Relaxed structures: In0.5Ga0.5P/In0.1875Al0.1875Ga0.625P on GaAs(001)

Each layer is strained to the substrate's lattice, and an alloy is one quasirandom cell.

Bulk In0.1875Al0.1875Ga0.625P, strained in its (001) plane (3 Al, 10 Ga, 3 In and 16 P atoms), relaxed in r2SCAN+rVV10:
32
Lattice="7.9917 0 0 0 7.9917 0 0 0 10.7977" pbc="T T T"
Ga 4.01 4.01 0.649
Ga 7.968 4.012 0.638
Ga 4.02 7.976 0.661
In 7.974 7.979 0.652
P 2.003 4.091 1.917
P 5.975 3.997 2.001
P 2.098 7.895 2.027
P 5.903 0.003 2.109
In 2.03 2.032 3.373
Ga 5.956 2.034 3.381
Al 2.03 5.958 3.368
Ga 5.96 5.962 3.376
P 0 5.897 4.639
P 7.894 2.092 4.722
P 3.998 5.977 4.749
P 4.089 2.005 4.83
Ga 4.013 4.007 6.099
Ga 7.97 4.012 6.087
Ga 4.021 7.974 6.111
In 7.98 7.972 6.096
P 2.009 3.995 7.403
P 5.979 4.011 7.427
P 2.098 0.001 7.511
P 5.907 7.984 7.532
Al 2.028 2.03 8.77
Ga 5.96 2.034 8.78
Al 2.031 5.963 8.765
Ga 5.963 5.965 8.776
P 7.99 2.092 10.038
P 7.982 5.902 10.012
P 3.995 2.01 10.143
P 4.01 5.981 10.119

A superlattice of the two layers (4 Al, 27 Ga, 17 In and 48 P atoms), relaxed in r2SCAN:
96
Lattice="7.9917 0 0 0 7.9917 0 0 0 33.191" pbc="T T T"
Ga 7.945 4.04 0.644
Ga 4.031 4.03 0.685
Ga 4.042 7.947 0.673
In 7.953 7.955 0.7
P 1.986 4.002 1.905
P 2.119 0 2.022
P 5.995 4.102 2.033
P 5.877 7.88 2.151
In 2.043 2.042 3.498
In 5.96 2.032 3.509
In 2.033 5.956 3.5
Ga 5.954 5.951 3.506
P 7.883 5.991 4.852
P 0.009 1.991 4.971
P 4.103 5.883 4.974
P 3.999 2.112 5.093
Ga 4.037 4.036 6.448
In 7.96 4.03 6.437
In 7.951 7.948 6.441
In 4.032 7.959 6.441
P 2.108 4.105 7.804
P 5.891 4.001 7.916
P 1.996 7.88 7.918
P 5.992 0.005 8.031
In 2.032 2.031 9.266
Ga 5.957 2.036 9.284
Ga 2.038 5.956 9.26
Ga 5.965 5.965 9.272
P 0.004 5.884 10.522
P 7.886 2.113 10.628
P 4.002 5.994 10.631
P 4.102 1.991 10.737
Ga 4.025 4.026 11.98
Ga 7.955 4.035 11.987
Ga 4.037 7.954 12.011
In 7.963 7.96 11.976
P 2.007 4 13.231
P 2.096 0.003 13.341
P 5.975 4.1 13.343
P 5.908 7.883 13.453
In 2.041 2.038 14.821
In 5.962 2.03 14.817
In 2.032 5.961 14.82
Ga 5.955 5.954 14.814
P 7.88 5.894 16.175
P 0.002 2.102 16.298
P 4.107 5.984 16.289
P 4.006 1.997 16.41
Ga 4.03 4.027 17.637
Ga 7.949 4.036 17.635
In 7.957 7.955 17.64
Ga 4.042 7.954 17.671
P 2.005 4.119 18.885
P 5.974 4.003 19.015
P 2.095 7.872 18.999
P 5.909 7.99 19.127
In 2.029 2.036 20.325
Ga 5.955 2.036 20.384
Al 2.03 5.957 20.365
Ga 5.959 5.96 20.389
P 0.004 5.895 21.637
P 7.905 2.093 21.704
P 3.992 5.977 21.747
P 4.075 2.005 21.811
Ga 4.007 4.004 23.088
Ga 7.974 4.007 23.077
Ga 4.014 7.977 23.1
In 7.984 7.974 23.083
P 2.008 3.994 24.393
P 5.978 4.007 24.409
P 2.095 0.001 24.5
P 5.905 7.983 24.512
Al 2.028 5.962 25.749
Al 2.026 2.029 25.753
Ga 5.957 2.032 25.759
Ga 5.958 5.963 25.757
P 7.989 2.091 27.012
P 7.981 5.902 26.993
P 3.992 2.01 27.119
P 4.004 5.981 27.102
Ga 4.005 4.006 28.424
Ga 7.971 4.008 28.407
Ga 4.013 7.98 28.436
In 7.975 7.983 28.427
P 2 4.079 29.698
P 5.977 3.994 29.763
P 2.096 7.906 29.809
P 5.899 0.008 29.872
Ga 5.954 2.035 31.148
Al 2.027 5.959 31.127
Ga 5.959 5.963 31.122
In 2.027 2.032 31.184
P 7.984 5.912 32.384
P 7.868 2.086 32.516
P 4 5.97 32.49
P 4.113 2.009 32.621
